Relaxed structures: amorphous SiO2/HfO2 with an oxide layer of 50% B and 50% Na

Each slab has the added oxide between SiO2 below and HfO2 above. Learned potentials melted, quenched and relaxed it. DFT then relaxed only its middle, for up to 12 steps.

A slab (B4Hf24Na4O104Si24), relaxed in r2SCAN:
160
Lattice="10.5 0 0 0 10.5 0 0 0 29" pbc="T T F"
O 2.996 5.014 5.394
O 5.246 6.572 5.735
O 5.366 3.873 5.795
Si 4.455 5.193 6.097
O 7.318 8.254 6.33
O 0.257 4.085 6.359
O 7.016 1.911 6.534
Si 1.819 4.564 6.462
O 10.146 8.079 6.684
Si 5.887 7.631 6.82
O 3.101 0.407 6.916
O 2.465 3.141 6.983
Si 5.922 2.995 7.055
O 1.563 6.036 7.125
O 4.772 8.794 7.073
Si 8.675 8.676 7.168
O 8.685 10.321 7.216
O 2.119 8.527 7.502
Si 8.118 1.306 7.568
Si 0.922 7.451 7.564
Si 3.418 9.474 7.649
Si 3.167 1.871 7.663
O 9.255 2.443 7.679
O 4.739 2.2 7.812
Si 10.026 3.853 7.812
O 4.248 5.209 7.755
O 6.521 4.073 8.146
O 9.201 5.213 8.213
O 6.17 6.789 8.193
O 8.483 7.932 8.593
Si 5.619 5.339 8.666
O 7.323 1.287 8.983
O 0.644 3.569 8.966
O 2.486 1.594 9.119
Si 9.276 6.598 9.112
O 0.328 7.123 9.058
O 3.622 9.763 9.251
Si 3.396 0.592 10.124
O 5.276 5.359 10.207
Si 6.577 1.416 10.44
O 4.935 1.039 10.494
Si 0.716 3.283 10.548
O 9.026 6.376 10.695
O 0.346 1.774 10.908
O 6.686 2.927 10.985
O 2.175 3.721 11.139
O 2.339 0.13 11.313
O 7.525 0.547 11.425
O 10.128 4.162 11.401
O 1.197 6.131 11.609
O 10.046 9.954 11.587
Si 10.092 5.759 11.748
Si 0.794 0.514 11.802
Si 5.191 5.782 11.758
O 5.466 7.363 11.928
Si 2.222 4.97 12.182
O 3.641 5.69 12.238
O 7.682 8.674 12.178
Si 8.51 10.06 12.239
Na 2.649 8.043 12.529
Si 6.748 3.318 12.588
O 6.118 4.849 12.639
Si 6.341 8.249 12.976
O 5.633 2.33 13.284
O 8.119 3.238 13.31
O 9.741 6.08 13.284
O 0.91 0.815 13.379
O 5.386 9.462 13.494
O 1.754 4.473 13.651
Na 10.18 3.481 13.807
O 8.733 10.401 13.807
O 1.107 7.398 14.133
O 6.859 7.329 14.163
B 0.065 6.548 14.319
B 4.327 9.8 14.346
O 4.157 0.628 14.657
Si 4.842 2.114 14.665
O 3.769 3.319 14.765
O 3.469 8.838 14.805
Hf 10.277 0.351 14.927
Si 2.5 4.242 15.151
B 6.694 6.702 15.352
Na 7.825 3.254 15.481
O 9.901 2.102 15.584
O 10.324 6.092 15.586
O 2.857 5.737 15.681
O 7.557 5.676 15.652
Hf 2.172 7.663 15.926
O 5.818 2.269 15.963
O 0.751 9.474 16.037
O 1.519 3.397 16.079
O 5.774 7.095 16.256
Hf 8.914 6.101 16.997
O 8.854 8.007 17.297
Hf 0.162 2.715 17.431
O 9.028 3.996 17.427
Na 5.342 9.22 17.446
O 3.97 0.65 17.628
O 3.68 7.541 17.551
O 9.779 0.691 17.668
O 4.268 4.082 17.721
O 1.134 7.507 17.725
Hf 5.064 5.92 17.771
Hf 5.417 1.94 17.902
Hf 10.354 9.159 17.936
O 6.723 0.389 18.102
O 0.966 4.509 18.314
O 6.987 5.583 18.37
O 1.746 2.227 18.733
O 1.537 9.57 19.122
Hf 8.331 0.798 19.175
O 6.885 2.645 19.162
Hf 2.852 4.028 19.209
B 0.561 5.479 19.188
Hf 2.875 0.575 19.253
Hf 8.097 4.137 19.267
Hf 2.65 7.787 19.26
O 9.723 5.746 19.427
O 9.479 2.532 19.605
O 4.177 5.96 19.599
O 4.137 2.389 19.686
O 4.038 9.364 19.714
O 9.311 9.602 19.658
O 1.626 5.993 19.859
O 2.993 0.723 21.332
O 8.244 0.723 21.322
O 2.994 4.202 21.331
O 8.245 4.201 21.323
O 3.007 7.712 21.328
O 8.258 7.712 21.318
O 0.274 0.714 21.528
O 5.522 0.714 21.527
O 0.274 4.207 21.529
O 5.523 4.207 21.527
O 0.285 7.71 21.519
O 5.533 7.711 21.515
Hf 4.406 2.461 21.818
Hf 9.658 2.46 21.812
Hf 4.418 5.96 21.809
Hf 9.67 5.958 21.805
Hf 4.417 9.461 21.811
Hf 9.67 9.461 21.803
Hf 1.748 0.712 22.919
Hf 7.001 0.712 22.91
Hf 1.749 4.207 22.918
Hf 7.001 4.207 22.911
Hf 1.756 7.709 22.912
Hf 7.007 7.71 22.903
O 0.6 2.46 23.341
O 3.044 2.463 23.3
O 5.853 2.462 23.34
O 8.294 2.462 23.291
O 0.611 5.963 23.336
O 3.052 5.959 23.282
O 5.862 5.965 23.332
O 8.302 5.959 23.273
O 0.61 9.457 23.334
O 3.052 9.463 23.283
O 5.863 9.458 23.333
O 8.303 9.463 23.272

A slab (B4Hf24Na4O104Si24), relaxed in r2SCAN:
160
Lattice="10.5 0 0 0 10.5 0 0 0 28" pbc="T T F"
O 10.183 8.895 5.055
O 0.717 1.18 5.278
O 9.416 6.224 5.326
O 10.373 3.712 5.403
O 7.665 4.291 5.675
Si 0.645 10.102 5.75
O 4.187 0.811 5.772
O 5.076 3.48 5.818
Si 9.2 7.764 5.821
O 7.568 8.087 5.874
O 2.205 9.547 5.905
O 2.51 2.918 5.954
Si 9.216 4.729 5.979
Si 0.905 2.618 6.08
O 4.89 8.663 6.228
Si 3.995 2.358 6.346
Si 6.223 4.49 6.423
O 5.842 6.102 6.385
Si 3.746 9.859 6.446
Si 6.169 7.696 6.683
O 10.27 10.38 7.083
O 9.73 7.758 7.355
O 9.373 4.705 7.61
O 0.59 2.769 7.7
O 4.166 2.169 7.967
O 6.368 3.982 7.951
Si 9.988 9.17 8.097
O 3.679 10.112 8.066
O 6.127 0.39 8.248
O 6.428 7.874 8.307
Si 10.389 3.931 8.622
Si 4.596 0.791 8.729
O 0.977 9.071 8.717
Si 6.93 9.483 8.815
O 8.571 9.499 8.774
O 9.514 2.938 9.545
Si 6.627 4.279 9.531
O 0.725 4.941 9.521
Na 4.533 7.659 9.785
O 5.223 5 9.996
O 7.688 5.4 10.136
O 4.458 1.101 10.299
O 7.039 2.951 10.31
Si 1.407 8.787 10.313
O 6.349 9.395 10.34
O 2.904 5.812 10.423
O 8.028 0.858 10.694
Si 1.305 5.807 10.747
O 0.742 7.309 10.689
O 2.93 8.806 10.697
Si 8.678 2.434 10.847
O 2.002 1.607 11.085
Si 4.099 4.997 11.134
O 0.574 9.865 11.239
Si 3.55 1.878 11.385
Si 7.251 10.215 11.44
O 3.773 3.473 11.534
Si 8.005 5.079 11.722
Si 0.753 0.858 11.834
O 9.908 1.669 11.808
O 8.829 3.74 11.915
O 8.092 9.016 12.119
O 1.177 5.068 12.199
O 8.711 6.412 12.34
O 4.411 5.959 12.441
O 6.664 4.819 12.619
O 6.476 0.405 12.688
O 3.976 1.327 12.869
Na 2.955 8.18 12.896
Si 8.039 7.698 13.059
O 1.197 0.894 13.421
B 1.26 5.472 13.529
Si 5.714 5.805 13.457
O 6.511 7.258 13.511
Si 5.232 0.688 13.664
O 1.117 6.8 13.812
Na 8.453 0.408 14.315
O 8.935 8.217 14.288
Na 2.656 2.698 14.445
O 1.525 9.267 14.419
O 4.797 9.806 14.362
B 1.607 0.123 14.475
O 1.533 4.618 14.553
O 5.833 1.825 14.709
O 5.214 5.178 14.837
Hf 0.166 7.941 15.132
O 2.048 0.773 15.595
B 5.87 1.732 16.079
Hf 5.129 9.187 16.256
O 7.464 10.122 16.364
O 5.539 7.295 16.479
O 3.279 3.656 16.605
Hf 1.43 4.82 16.614
O 5.163 0.744 16.698
O 0.006 3.409 16.654
O 0.308 6.614 16.663
O 0.069 9.345 16.698
Hf 4.816 5.321 16.802
O 6.688 2.447 16.928
O 8.364 7.906 16.871
O 3.032 6.244 17.005
O 3.304 9.109 17.089
B 8.225 9.235 17.128
Hf 1.671 10.329 17.377
O 6.735 5.345 17.613
O 5.864 9.171 18.224
Hf 6.736 0.481 18.288
Hf 6.807 7.279 18.323
Hf 10.201 7.825 18.397
O 8.511 9.588 18.437
Hf 3.294 2.878 18.515
Hf 10.194 2.975 18.528
Hf 3.013 7.6 18.542
O 1.577 3.96 18.607
O 4.869 4.072 18.603
O 1.603 1.365 18.693
Hf 6.936 3.593 18.674
O 8.778 4.221 18.844
O 1.436 9.011 18.824
O 8.33 1.685 18.913
O 1.353 6.593 19.037
O 4.871 6.739 18.994
O 5.071 1.443 19.067
O 8.603 6.791 19.102
O 3.243 2.657 20.642
O 6.742 2.654 20.642
O 10.249 2.659 20.644
O 3.241 7.906 20.64
O 6.746 7.903 20.638
O 10.253 7.908 20.641
O 3.244 0.129 20.842
O 6.743 0.126 20.836
O 10.245 0.129 20.84
O 3.239 5.379 20.839
O 6.742 5.376 20.835
O 10.243 5.379 20.835
Hf 1.494 1.244 21.128
Hf 4.992 1.242 21.127
Hf 8.492 1.241 21.127
Hf 1.492 6.496 21.124
Hf 4.99 6.491 21.121
Hf 8.491 6.491 21.123
Hf 3.239 3.906 22.227
Hf 6.739 3.905 22.227
Hf 10.242 3.908 22.227
Hf 3.243 9.155 22.227
Hf 6.743 9.153 22.225
Hf 10.246 9.157 22.229
O 1.493 2.614 22.6
O 4.991 2.609 22.6
O 8.488 2.61 22.599
O 4.991 5.051 22.648
O 8.491 5.052 22.65
O 1.493 7.862 22.601
O 4.994 7.858 22.594
O 8.493 7.86 22.594
O 1.489 5.056 22.654
O 1.495 10.305 22.657
O 4.995 10.299 22.652
O 8.491 10.301 22.653

A slab (B4Hf24Na4O104Si24), relaxed in r2SCAN:
160
Lattice="10.5 0 0 0 10.5 0 0 0 28" pbc="T T F"
O 1.71 0.561 5.026
O 2.025 3.406 5.154
O 2.77 6.049 5.416
O 9.518 6.581 5.406
O 8.828 3.955 5.465
O 4.935 7.755 5.529
O 2.35 8.626 5.534
O 10.242 9.147 5.5
Si 1.447 2 5.747
O 10.325 1.927 5.87
Si 1.227 9.735 5.869
O 7.623 1.511 5.974
Si 3.375 7.465 5.984
Si 2.111 4.739 6.13
O 7.717 8.217 6.08
Si 8.882 2.516 6.242
Si 9.522 5.212 6.248
Si 9.323 7.994 6.188
Si 6.15 8.318 6.5
O 0.576 4.932 6.628
O 5.924 9.937 6.593
Si 6.875 0.625 7.141
O 2.175 1.933 7.204
O 3.033 4.495 7.425
O 1.116 10.161 7.459
O 8.635 5.38 7.616
O 3.365 7.484 7.61
O 9.944 7.774 7.694
O 8.842 2.826 7.839
O 5.944 7.46 7.88
O 8.086 10.448 7.986
O 5.98 1.523 8.133
Si 1.67 0.915 8.357
Si 8.258 4.146 8.591
Si 4.543 7.228 8.699
O 6.67 3.954 8.814
Si 3.396 4.406 8.976
O 2.85 0.286 9.264
Si 5.816 2.657 9.28
O 4.285 3.106 9.255
Si 10.046 7.991 9.3
O 0.796 1.836 9.377
O 4.21 5.772 9.39
Si 8.201 10.316 9.61
O 4.483 8.377 9.792
O 9.551 9.467 9.757
O 9.106 4.277 9.941
O 1.039 7.818 9.939
O 2.131 4.137 9.984
O 9.047 7.011 10.151
O 6.812 9.671 10.182
O 8.465 1.2 10.411
Si 1.472 2.74 10.564
O 6.19 2.238 10.796
Si 5.406 9.189 10.848
Si 2.927 0.288 10.892
O 2.546 1.813 11.347
O 4.444 10.421 11.32
Si 9.486 4.042 11.478
Si 1.336 8.223 11.533
O 1.812 9.799 11.53
Si 7.564 1.882 11.604
O 0.342 3.16 11.634
Si 9.188 6.938 11.778
Na 3.634 5.646 11.916
O 5.618 8.184 12.042
O 8.287 3.228 12.162
O 9.826 5.461 12.177
O 10.324 8.017 12.242
O 2.34 7.366 12.389
O 7.83 7.003 12.569
O 7.433 0.889 12.83
O 5.54 5.591 12.875
Si 6.241 6.973 12.986
B 8.074 0.147 13.819
Na 0.865 6.412 13.894
O 7.656 9.34 13.878
Na 3.641 8.932 14.078
Na 0.487 1.704 14.23
O 3.034 2.663 14.387
O 6.011 7.731 14.431
B 6.437 9.064 14.428
O 9.022 0.589 14.65
O 2.403 0.424 14.82
O 2.398 4.9 14.796
O 5.566 10.058 14.778
B 3.357 3.924 14.921
B 3.16 1.503 15.104
O 4.464 4.056 15.698
O 3.845 1.468 16.351
O 0.257 6.596 16.432
O 0.173 4.1 16.52
O 7.366 4.077 16.543
O 0.304 9.334 16.471
O 7.353 9.31 16.544
O 7.236 1.291 16.643
O 0.345 1.354 16.573
O 7.361 6.542 16.597
O 3.716 9.337 16.615
Hf 9.039 0.062 16.742
O 3.777 6.43 16.674
Hf 5.652 5.332 16.804
Hf 1.895 5.391 16.76
Hf 5.615 10.415 16.779
Hf 1.954 10.421 16.886
Hf 9.009 5.22 16.99
O 2.237 3.769 17.917
Hf 0.298 2.679 18.035
Hf 7.288 2.665 18.049
Hf 0.262 7.945 18.048
Hf 3.87 2.586 18.128
Hf 3.788 7.898 18.081
Hf 7.328 7.938 18.068
O 5.452 3.832 18.193
O 5.561 9.003 18.273
O 9.072 9.072 18.288
O 9.04 3.802 18.418
O 1.991 9.001 18.374
O 2.116 1.268 18.5
O 5.46 1.252 18.505
O 9.073 1.299 18.46
O 1.951 6.49 18.512
O 5.585 6.502 18.522
O 9.093 6.521 18.541
O 0.287 2.413 20.186
O 3.793 2.409 20.192
O 7.293 2.416 20.198
O 0.292 7.659 20.183
O 3.801 7.657 20.188
O 7.308 7.664 20.191
O 0.297 5.131 20.384
O 3.798 5.13 20.388
O 7.297 5.137 20.394
O 0.294 10.385 20.376
O 3.8 10.382 20.38
O 7.298 10.386 20.387
Hf 2.046 0.997 20.665
Hf 5.548 1 20.678
Hf 9.046 1.004 20.672
Hf 2.047 6.244 20.669
Hf 5.548 6.248 20.677
Hf 9.05 6.252 20.673
Hf 0.293 3.66 21.776
Hf 3.794 3.659 21.78
Hf 7.295 3.666 21.784
Hf 0.298 8.913 21.766
Hf 3.799 8.911 21.77
Hf 7.303 8.914 21.776
O 2.038 2.363 22.141
O 9.046 2.371 22.149
O 2.047 7.616 22.136
O 5.553 7.617 22.146
O 9.058 7.62 22.148
O 5.541 2.366 22.154
O 2.045 4.807 22.203
O 5.542 4.809 22.208
O 9.047 4.814 22.205
O 2.049 10.057 22.191
O 5.548 10.057 22.2
O 9.051 10.064 22.198

A slab (B4Hf24Na4O104Si24), relaxed in r2SCAN:
160
Lattice="10.5 0 0 0 10.5 0 0 0 28" pbc="T T F"
O 8.546 9.016 5.209
O 9.991 1.163 5.406
O 8.214 6.169 5.439
O 1.482 3.083 5.835
O 9.409 3.753 5.852
O 6.736 4.058 6.035
Si 7.879 7.685 5.973
Si 9.007 10.452 5.961
O 2.165 5.665 6.118
O 6.249 7.796 6.128
O 7.59 0.715 6.178
Si 10.462 2.546 6.195
Si 8.198 4.75 6.282
O 3.49 7.952 6.422
O 4.088 3.887 6.455
Si 2.477 4.132 6.603
O 5.176 10.099 6.644
Si 4.969 8.501 6.866
Si 2.273 7.023 7.016
Si 5.566 3.624 7.084
O 0.841 7.789 7.066
Si 6.334 0.602 7.196
O 9.816 9.944 7.286
O 5.664 2.043 7.396
O 8.616 7.689 7.411
O 10.492 2.224 7.778
Si 10.016 8.405 7.787
O 8.33 4.993 7.899
O 2.137 4.033 8.188
O 5.89 4.426 8.482
O 2.608 6.528 8.541
O 4.992 8.235 8.455
O 6.987 0.029 8.561
Si 7.31 4.896 9.163
Si 0.376 1.769 9.276
Si 2.171 5.15 9.395
O 10.174 8.457 9.368
O 1.71 0.844 9.576
O 9.698 0.714 9.718
O 7.077 6.306 9.847
Si 4.653 8.829 9.977
O 0.428 3.086 10.138
Si 7.095 0.026 10.165
O 7.826 3.829 10.21
O 0.817 5.435 10.244
Si 9.789 9.71 10.315
O 3.134 9.322 10.36
O 5.572 10.09 10.542
O 3.222 4.626 10.577
O 8.226 9.498 10.756
O 7.344 1.422 10.928
O 5.154 7.63 10.894
Si 1.994 10.396 10.894
Si 6.366 6.642 11.25
O 0.569 9.643 11.321
Si 0.11 4.213 11.354
Si 7.983 2.838 11.462
O 9.463 3.059 11.997
Si 2.941 4.21 12.146
O 5.63 5.451 12.064
O 9.77 5.541 12.083
O 2.271 0.816 12.174
O 7.587 7.003 12.242
Na 1.175 7.206 12.185
Na 5.565 1.378 12.426
O 1.369 4.026 12.395
O 3.687 2.853 12.733
O 6.967 3.09 12.692
Si 8.6 6.029 13.077
O 3.381 5.406 13.192
Si 4.882 6.046 13.408
O 4.98 7.639 13.446
Si 2.969 1.49 13.494
O 2.385 8.573 13.508
O 4.182 0.485 13.875
B 7.302 3.597 13.956
O 8.011 4.792 13.965
O 9.058 7.129 14.191
B 1.856 9.017 14.633
O 2.134 2.087 14.748
Hf 4.575 9.06 14.712
Na 8.851 9.46 14.73
O 5.539 5.492 14.753
O 6.915 2.846 14.994
Na 4.015 3.766 14.965
O 0.613 9.302 15.139
O 6.501 9.78 15.093
B 9.239 6.791 15.526
O 2.854 9.323 15.641
O 10.395 6.247 15.879
B 6.611 0.168 16.098
O 4.959 7.679 16.341
O 8.203 7.135 16.423
O 7.86 0.598 16.592
O 5.545 0.852 16.641
Hf 6.166 5.968 16.642
O 2.623 4.296 16.706
Hf 1.609 2.448 16.829
O 5.236 4.105 16.801
O 7.726 4.438 16.921
O 2.775 0.821 17.026
Hf 6.635 2.672 17.039
Hf 1.416 9.691 17.098
O 2.062 7.609 17.203
O 0.204 1.027 17.341
Hf 1.246 5.772 17.283
O 0.156 3.824 17.419
O 10.101 9.159 17.899
Hf 8.992 0.465 18.287
O 5.01 6.048 18.321
Hf 3.869 7.777 18.253
Hf 4.18 0.651 18.425
Hf 3.928 4.189 18.399
Hf 9.028 4.421 18.396
Hf 8.828 7.676 18.411
O 4.998 9.387 18.472
O 8.097 2.424 18.641
O 5.211 2.455 18.628
O 10.211 6.146 18.564
O 2.512 2.624 18.764
O 2.544 5.784 18.897
O 7.665 6.035 18.87
O 7.802 9.416 18.873
O 2.49 9.518 18.856
O 3.704 0.705 20.483
O 8.956 0.707 20.492
O 3.703 4.209 20.485
O 8.953 4.21 20.492
O 3.705 7.707 20.483
O 8.956 7.706 20.49
O 1.176 0.712 20.682
O 6.428 0.714 20.682
O 1.175 4.212 20.68
O 6.427 4.213 20.683
O 1.177 7.711 20.682
O 6.429 7.713 20.684
Hf 2.29 2.463 20.967
Hf 7.542 2.463 20.974
Hf 2.291 5.962 20.968
Hf 7.543 5.962 20.976
Hf 2.292 9.461 20.968
Hf 7.544 9.463 20.975
Hf 4.955 0.711 22.068
Hf 10.208 0.711 22.075
Hf 4.956 4.211 22.069
Hf 10.208 4.211 22.074
Hf 4.956 7.712 22.07
Hf 10.208 7.711 22.074
O 3.661 2.46 22.438
O 8.912 2.463 22.447
O 3.663 5.963 22.439
O 8.913 5.963 22.45
O 3.662 9.459 22.441
O 8.914 9.459 22.449
O 0.854 2.463 22.496
O 6.102 2.462 22.496
O 0.856 5.961 22.494
O 6.102 5.961 22.497
O 0.854 9.463 22.494
O 6.102 9.464 22.496

A slab (B4Hf24Na4O104Si24), relaxed in r2SCAN:
160
Lattice="10.5 0 0 0 10.5 0 0 0 29" pbc="T T F"
O 1.194 2.421 5.481
O 9.444 0.815 5.841
O 3.773 2.955 5.906
O 1.853 4.984 5.864
O 1.628 7.661 5.959
O 5.391 8.342 6.115
O 7.312 9.922 6.14
Si 2.246 3.444 6.199
O 3.962 6.274 6.185
O 5.031 0.62 6.255
Si 0.433 1.247 6.303
O 1.341 10.381 6.26
O 9.752 8.802 6.429
Si 2.404 6.354 6.554
O 6.418 5.698 6.686
Si 0.856 8.887 6.697
Si 5.823 9.786 6.729
Si 8.786 10.09 6.692
Si 4.861 2.137 6.813
O 6.269 3.005 6.825
Si 5.295 6.881 6.829
Si 6.443 4.4 7.678
O 0.125 1.775 7.806
O 2.088 3.343 7.798
O 2.34 6.485 8.183
O 1.108 8.76 8.295
O 8.699 10.322 8.308
O 4.353 1.982 8.364
O 5.27 7.155 8.431
O 5.719 9.681 8.357
O 5.158 4.375 8.674
O 7.704 4.504 8.709
Si 0.986 2.712 8.786
Si 1.553 7.498 9.196
Si 5.941 8.342 9.286
O 0.121 3.906 9.434
Si 4.53 3.115 9.48
O 7.545 8.334 9.562
O 0.342 6.62 9.821
Si 8.275 9.805 9.79
O 1.474 1.732 9.955
O 3.175 3.733 10.105
O 7.235 0.355 10.444
Si 7.786 4.34 10.351
O 2.522 8.045 10.359
Si 0.105 5.153 10.455
O 5.396 2.403 10.624
O 5.278 8.539 10.744
O 7.935 2.807 10.799
O 9.513 9.554 10.811
O 9.066 5.156 11.01
O 6.442 4.96 11.057
Si 6.767 1.71 11.243
O 2.747 0.052 11.418
Si 1.718 1.307 11.482
Si 2.669 4.02 11.606
O 1.283 4.887 11.567
Si 2.495 8.972 11.684
O 0.355 0.824 12.185
O 2.364 2.575 12.294
O 3.903 4.811 12.265
Si 5.464 5.191 12.325
Si 5.221 8.258 12.326
Si 10.206 9.804 12.277
O 1.042 8.796 12.378
O 5.605 6.742 12.639
O 3.659 8.509 12.71
O 6.567 1.52 12.782
O 6.25 9.057 13.291
O 6.127 4.494 13.622
O 9.422 9.567 13.614
Na 8.184 5.704 13.876
Na 8.191 0.89 14.086
Na 5.021 0.991 14.418
B 5.545 3.967 14.751
Na 0.697 8.629 14.818
Si 6.413 8.724 14.904
O 10.412 2.103 15.01
O 4.271 4.284 15.126
B 10.398 3.514 15.227
O 1.073 4.148 15.285
O 4.906 8.207 15.263
O 6.33 3.117 15.448
O 7.401 7.472 15.356
O 9.136 4.052 15.491
B 3.599 8.513 15.492
O 3.131 9.809 15.539
O 6.836 10.143 15.571
O 2.747 7.453 15.783
B 10.027 1.485 16.155
O 2.825 1.934 16.248
Hf 2.81 3.825 16.357
O 8.706 1.364 16.462
Hf 7.71 3.375 16.837
O 0.438 1.144 17.141
Hf 2.372 0.196 17.239
O 6.705 5.169 17.336
O 0.962 8.888 17.322
Hf 7.591 7.078 17.357
O 6.234 8.677 17.509
O 6.584 1.79 17.634
O 1.695 5.296 17.604
O 8.74 8.757 17.649
Hf 7.431 10.413 17.57
Hf 2.287 7.287 17.713
O 9.245 6.182 17.953
O 4.162 3.732 18.093
O 3.357 9.024 18.133
O 9.265 3.443 18.338
O 3.514 1.002 18.61
O 3.992 6.703 18.716
Hf 0.115 5.117 18.858
Hf 5.339 5.167 18.887
Hf 10.279 9.026 18.921
Hf 10.267 1.802 19.029
Hf 5.122 1.938 18.976
Hf 5.035 8.576 19.026
O 8.952 0.263 19.058
O 1.051 0.07 19.417
O 6.492 6.971 19.388
O 0.924 7.125 19.389
O 6.109 10.454 19.366
O 1.064 3.374 19.499
O 6.347 3.558 19.561
O 5.151 1.764 21.095
O 10.401 1.766 21.093
O 5.15 5.267 21.093
O 10.4 5.268 21.092
O 5.15 8.765 21.092
O 10.4 8.768 21.091
O 2.429 1.759 21.289
O 7.678 1.76 21.29
O 2.428 5.257 21.289
O 7.679 5.258 21.291
O 2.428 8.759 21.289
O 7.678 8.759 21.288
Hf 1.315 0.009 21.578
Hf 6.565 0.008 21.577
Hf 1.316 3.509 21.577
Hf 6.566 3.51 21.578
Hf 1.316 7.009 21.575
Hf 6.566 7.009 21.577
Hf 3.901 1.758 22.679
Hf 9.152 1.759 22.679
Hf 3.901 5.258 22.678
Hf 9.152 5.259 22.677
Hf 3.902 8.757 22.677
Hf 9.152 8.759 22.678
O 5.197 0.01 23.049
O 5.196 3.513 23.05
O 10.447 3.514 23.047
O 10.447 7.014 23.048
O 2.756 0.008 23.103
O 8.006 0.009 23.102
O 10.447 0.014 23.051
O 2.755 3.507 23.104
O 8.006 3.509 23.106
O 2.756 7.007 23.101
O 5.197 7.013 23.05
O 8.007 7.009 23.103

A slab (B4Hf24Na4O104Si24), relaxed in r2SCAN:
160
Lattice="10.5 0 0 0 10.5 0 0 0 28" pbc="T T F"
O 4.05 3.231 5.086
O 6.595 4.036 5.159
O 1.349 4.02 5.339
O 7.47 6.649 5.349
O 6.12 1.372 5.496
O 5.039 7.69 5.504
O 3.249 5.728 5.569
Si 5.555 2.891 5.671
O 6.96 9.418 5.706
Si 2.902 4.169 5.819
O 9.084 4.483 5.758
Si 7.578 5.099 5.923
Si 6.583 7.89 5.986
O 8.576 0.774 6.177
Si 0.034 3.964 6.323
Si 3.808 7.034 6.333
Si 7.029 0.372 6.432
O 2.605 8.134 6.443
O 0.008 2.388 6.711
O 0.534 10.145 6.675
Si 9.966 0.881 6.988
O 5.448 2.96 7.277
Si 1.488 8.949 7.329
O 2.979 3.756 7.41
O 0.316 5.029 7.515
O 6.995 5.216 7.458
O 6.71 7.757 7.61
O 4.504 6.445 7.707
O 0.514 7.755 7.885
O 6.599 0.377 8.056
Si 4.164 3.02 8.234
Si 6.077 6.374 8.177
O 2.411 9.719 8.414
O 9.461 0.794 8.517
Si 0.559 6.25 8.526
O 3.743 1.508 8.643
O 2.093 6.169 9.1
Si 2.58 0.598 9.274
O 1.276 1.569 9.266
Si 6.639 0.319 9.679
O 4.456 3.615 9.691
O 6.054 6.036 9.723
Si 10.265 1.363 9.8
O 10.059 6.262 9.795
O 5.669 9.577 10.046
O 6.297 1.82 10.274
O 9.616 2.74 10.326
O 3.675 8.116 10.301
Si 2.698 6.836 10.446
O 7.972 10.404 10.493
O 2.838 0.305 10.851
Si 5.265 2.915 10.932
O 10.4 0.297 11.037
Si 5.283 5.796 11.134
O 3.647 5.737 11.166
Si 10.34 6.993 11.239
Si 4.956 8.633 11.153
O 1.438 7.355 11.311
O 9.446 8.347 11.289
B 8.952 3.121 11.487
Si 9.111 9.887 11.506
O 5.72 4.305 11.656
O 8.381 4.294 11.665
O 5.639 7.283 11.805
O 4.435 1.988 12.002
Si 3.73 0.523 12.188
O 4.648 9.696 12.355
O 10.103 6.084 12.501
O 9.034 2.227 12.559
Na 0.944 1.738 12.816
O 8.768 10.223 13.066
O 2.763 0.596 13.504
Hf 8.555 5.187 13.491
Si 8.649 1.22 13.778
Na 1.446 5.995 13.873
O 8.156 7.128 14.032
O 6.676 4.797 14.081
O 1.94 3.266 14.297
O 7.188 1.438 14.404
O 3.515 5.105 14.499
B 3.162 3.788 14.591
O 9.862 4.386 14.712
O 9.892 1.376 14.803
B 3.097 0.45 14.859
O 1.294 8.021 14.931
O 5.463 7.233 15.02
O 4.431 0.156 15.135
O 4.298 3.044 15.073
Si 7.101 7.247 15.206
Na 9.853 9.063 15.326
Hf 5.352 5.03 15.48
Hf 5.753 1.785 15.747
Hf 0.313 3.002 15.694
O 2.204 0.631 15.857
B 2.02 7.632 15.939
O 7.263 8.564 16.154
O 7.229 6.053 16.348
O 3.256 8.239 16.365
Hf 5.139 9.004 16.365
O 6.61 3.445 16.522
O 1.803 6.609 16.845
O 1.794 3.545 16.928
O 6.266 0.254 16.979
O 9.563 3.385 17.281
O 4.321 5.185 17.395
O 0.038 10.341 17.586
O 9.461 7.538 17.739
Hf 2.074 0.089 17.832
O 4.691 2.234 17.854
Na 0.221 5.49 17.863
O 5.373 7.686 17.938
O 4.057 10.016 17.933
Hf 7.84 3.548 18.091
Hf 3.376 6.874 18.118
Hf 7.43 7.222 18.062
Hf 3.159 3.606 18.262
Hf 5.471 0.688 18.742
Hf 9.915 9.051 18.839
O 2.263 1.753 18.912
O 7.54 5.369 18.901
O 1.736 8.827 18.912
O 7.231 1.859 18.963
O 2.339 5.347 19.011
O 7.759 9.013 18.986
O 3.657 0.126 20.577
O 8.905 0.127 20.571
O 3.654 3.623 20.578
O 8.903 3.624 20.573
O 3.652 7.121 20.572
O 8.901 7.122 20.566
O 1.127 0.126 20.771
O 6.374 0.122 20.768
O 1.124 3.624 20.772
O 6.373 3.621 20.771
O 1.12 7.124 20.761
O 6.372 7.123 20.76
Hf 7.488 5.373 21.05
Hf 7.488 8.872 21.048
Hf 2.241 1.875 21.062
Hf 7.489 1.872 21.055
Hf 2.238 5.375 21.056
Hf 2.238 8.873 21.053
Hf 4.902 0.12 22.162
Hf 10.151 0.122 22.159
Hf 4.902 3.622 22.163
Hf 10.149 3.623 22.161
Hf 4.901 7.12 22.156
Hf 10.149 7.123 22.153
O 3.603 1.876 22.542
O 8.852 1.875 22.533
O 3.602 5.376 22.533
O 8.851 5.378 22.529
O 3.604 8.871 22.528
O 8.853 8.874 22.523
O 0.794 1.874 22.585
O 6.046 1.87 22.582
O 0.793 5.376 22.579
O 6.046 5.374 22.577
O 0.795 8.87 22.578
O 6.047 8.869 22.578
